Tetragonal Na2HgTe2 from first principles

This crystal was modelled from Na2HgSe2 (I4/mmm; itself a constructed crystal) by replacing Se by Te.

Method
Our DFT code relaxed the cell in r2SCAN, with our DFT code's soft PAW datasets, plane waves to 500 eV, Gaussian smearing of 0.02 eV. A copy was also relaxed with the hybrid HSE06 (VASP), PBEsol (our DFT code) and the machine-learned potential PET-OMAD-S.

Computing times, on virtual CPUs of a shared AMD EPYC server
Method | k-points | One run
r2SCAN (our DFT code) | 6×6×6 | 37 s on 1 CPU
PBEsol (our DFT code) | 6×6×6 | 26 s on 1 CPU
r2SCAN+D3(BJ) (our DFT code) | 6×6×6 | 24 s on 1 CPU
DD-RSH-CAM (VASP) | 3×3×3 | not given
HSE06 (VASP) | 4×4×4 | not given
PET-OMAD-S | n/a | under 1 s on 1 CPU
One run is the wall time to compute the 5-atom cell from scratch, at fixed geometry with those k-points, plus any analysis of its bands, orbitals and charges, which differs between methods. One run of DD-RSH-CAM (VASP) leaves out the run for its permittivity. Semilocal runs correct the energies, forces and stresses of HSE06 (VASP) for a coarse k-mesh, and a single run's time leaves them out.

A machine-learned potential finds that this structure, once disturbed, distorts and gains at least 18 meV per atom. Spin-orbit coupling is left out of the properties listed below, though the crystal holds Hg and Te. The HSE06 k-mesh is coarse, which can put its gap about 0.05 eV off.

Structure
The crystal is tetragonal, I4/mmm (No. 139), with a = 4.577 Å, c = 17.567 Å. Its sites are Na 4e (0, 0, 0.3379); Te 4e (0, 0, 0.1489); Hg 2a (0, 0, 0). Na has 5 Te at 3.24 to 3.32 Å.

Stability
At 0 K, r2SCAN finds a vibration that is very soft or unstable.

Properties
Property | r2SCAN | HSE06 | PBEsol | PET-OMAD-S
Band gap (eV) | 1.25 | 1.64 | 0.86 | n/a
Formation energy (eV/atom) | −0.708 | −0.696 | −0.530 | −0.528
Volume per atom (Å³) | 36.80 | 37.24 | 35.85 | 35.82
Mean static permittivity | 7.9 | n/a | 8.7 | n/a
Harmonic-mean electron mass (m_e) | 0.279 | 0.259 | 0.244 | n/a
Mean electronic permittivity | 4.65 | n/a | 5.33 | n/a
Highest TO phonon at Γ (cm⁻¹) | 206 | n/a | 206 | 208

In r2SCAN the gap is indirect; the valence edge is mainly Te p. The hybrid DD-RSH-CAM in the program VASP disagrees on the band gap, giving 2.27 eV.